Relaxed structures from a DFT study of a free-standing (111) film of 5 cation layers cut from monoclinic (P21/c) ZrO2; with 1 × (O added as a peroxide) on each face per 49 Å² cell

They can include metastable forms, forms that only their symmetry keeps from distorting, and reference structures, such as a clean host or a free molecule. Many lattices were held, and may come from another functional. Learned potentials proposed many of the starting structures, and made any amorphous part.

A film (42 O and 20 Zr atoms), relaxed in r2SCAN+rVV10:
62
Lattice="7.3283 0 0 -3.1496 6.743 0 0 0 27.6" pbc="T T F"
O -1.169 6.089 7.002
O -0.198 1.176 7.204
O -1.023 2.407 7.256
O 1.741 5.433 7.28
O 3.495 2.089 7.568
Zr 5.186 0.748 8.032
Zr 1.811 1.037 8.011
Zr -0.213 4.721 8.134
Zr 3.141 4.213 8.296
O 1.301 3.202 8.617
O 5.181 4.249 8.752
O 0.162 6.625 9.104
O 3.143 6.07 9.241
O 5.452 1.652 9.83
O 1.141 0.975 10.021
O 3.236 3.519 10.269
O -0.171 4.385 10.392
Zr 5.266 3.456 10.761
Zr 1.355 2.947 10.865
Zr 6.561 0.228 11.041
Zr -0.47 6.506 11.135
O -2.374 5.546 11.495
O 1.53 6.492 11.654
O -0.471 2.197 11.873
O 2.461 1.542 12.099
O 1.777 3.946 12.638
O 4.706 3.284 12.848
O -0.422 5.693 13.127
O 3.472 6.676 13.294
Zr -2.322 5.23 13.728
Zr 1.581 5.698 13.658
Zr 6.258 2.06 13.942
Zr 2.833 2.526 13.872
O 4.367 1.082 14.306
O 0.933 2.064 14.474
O 3.134 4.474 14.753
O -1.266 3.812 14.963
O -1.949 6.215 15.501
O 0.983 5.562 15.727
O 6.309 1.266 15.947
O 2.885 2.211 16.105
Zr 0.981 1.251 16.465
Zr 4.428 0.787 16.56
Zr -0.842 4.812 16.735
Zr 2.574 4.303 16.839
O 0.683 3.373 17.207
O 4.604 4.238 17.331
O 2.52 0.039 17.58
O 2.387 6.105 17.771
O 4.695 1.686 18.361
O 0.349 1.132 18.496
O 2.659 3.508 18.848
O -0.79 4.555 18.983
Zr 4.699 3.544 19.304
Zr 0.725 3.035 19.466
Zr 5.801 0.265 19.569
Zr -1.301 6.718 19.589
O 4.344 5.667 20.033
O 6.098 2.323 20.32
O 1.533 5.349 20.345
O 0.708 6.58 20.397
O 1.68 1.667 20.598

A film (42 O and 20 Zr atoms), relaxed in r2SCAN+rVV10:
62
Lattice="7.3283 0 0 -3.1496 6.743 0 0 0 28" pbc="T T F"
O -1.168 6.08 7.023
O -0.198 1.162 7.22
O -1.023 2.393 7.267
O 1.74 5.423 7.302
O 3.494 2.079 7.584
Zr 1.811 1.029 8.031
Zr 5.187 0.738 8.051
Zr -0.211 4.714 8.154
Zr 3.142 4.202 8.316
O 1.301 3.191 8.637
O 5.182 4.238 8.771
O 0.162 6.618 9.125
O 3.144 6.06 9.261
O 5.455 1.644 9.847
O 1.141 0.967 10.042
O 3.238 3.508 10.288
O -0.169 4.377 10.411
Zr 5.269 3.447 10.78
Zr 1.357 2.938 10.886
Zr 6.563 0.221 11.059
Zr -0.47 6.499 11.156
O -2.373 5.537 11.514
O 1.53 6.488 11.673
O -0.472 2.191 11.892
O 2.46 1.533 12.123
O 1.784 3.941 12.655
O 4.704 3.277 12.868
O -0.42 5.671 13.142
O 3.474 6.67 13.311
Zr -2.322 5.222 13.746
Zr 1.583 5.691 13.674
Zr 2.832 2.529 13.898
Zr 6.26 2.054 13.962
O 4.361 1.073 14.324
O 0.933 2.056 14.483
O 3.128 4.481 14.781
O -1.287 3.795 14.993
O -1.919 6.212 15.512
O 0.977 5.565 15.741
O 6.307 1.251 15.961
O 2.891 2.217 16.127
Zr 0.991 1.236 16.477
Zr 4.413 0.787 16.55
Zr -0.845 4.808 16.758
Zr 2.563 4.346 16.878
O 0.717 3.349 17.173
O 4.572 4.299 17.374
O 2.549 0.03 17.634
O 2.344 6.148 17.802
O 4.642 1.777 18.368
O 0.327 1.126 18.463
O -0.744 4.478 18.913
O 2.594 3.651 18.976
Zr 0.689 2.885 19.385
Zr 4.68 3.627 19.362
Zr 5.683 0.463 19.561
Zr -1.036 6.649 19.739
O 4.27 5.745 19.861
O 6.107 2.332 20.346
O 0.878 6.487 20.338
O 1.704 1.612 20.593
O -2.272 5.175 20.977

A film (42 O and 20 Zr atoms), relaxed in r2SCAN+rVV10:
62
Lattice="7.3283 0 0 -3.1496 6.743 0 0 0 28.2" pbc="T T F"
O -1.181 6.095 7.008
O -0.207 1.183 7.202
O -1.032 2.414 7.259
O 1.73 5.44 7.283
O 3.484 2.095 7.57
Zr 5.177 0.755 8.033
Zr 1.8 1.044 8.016
Zr -0.221 4.729 8.138
Zr 3.131 4.22 8.298
O 1.293 3.208 8.621
O 5.172 4.251 8.754
O 0.153 6.631 9.108
O 3.142 6.081 9.236
O 5.437 1.655 9.834
O 1.133 0.984 10.027
O 3.226 3.54 10.275
O -0.18 4.389 10.397
Zr 5.259 3.461 10.76
Zr 1.35 2.953 10.874
Zr 6.552 0.231 11.04
Zr -0.476 6.515 11.14
O -2.379 5.552 11.496
O 1.526 6.484 11.653
O -0.481 2.197 11.875
O 2.473 1.556 12.095
O 1.756 3.943 12.655
O 4.697 3.287 12.849
O -0.434 5.716 13.135
O 3.463 6.674 13.296
Zr -2.331 5.228 13.722
Zr 1.574 5.702 13.664
Zr 6.251 2.056 13.943
Zr 2.834 2.531 13.885
O 4.371 1.085 14.316
O 0.938 2.024 14.458
O 3.124 4.477 14.761
O -1.248 3.815 14.945
O -1.979 6.19 15.513
O 0.976 5.574 15.733
O 6.305 1.302 15.969
O 2.887 2.211 16.115
Zr 0.995 1.24 16.44
Zr 4.437 0.792 16.592
Zr -0.842 4.805 16.722
Zr 2.563 4.342 16.864
O 0.703 3.351 17.181
O 4.598 4.205 17.332
O 2.522 0.033 17.568
O 2.379 6.127 17.777
O 4.623 1.687 18.44
O 0.371 1.109 18.477
O 2.618 3.672 18.934
O -0.765 4.541 18.916
Zr 4.686 3.596 19.309
Zr 0.703 2.937 19.391
Zr 5.838 0.367 19.617
Zr -1.208 6.683 19.593
O 4.386 5.681 20.039
O 0.826 6.111 20.206
O 6.187 2.412 20.287
O 1.76 1.638 20.54
O 4.596 0.282 21.192
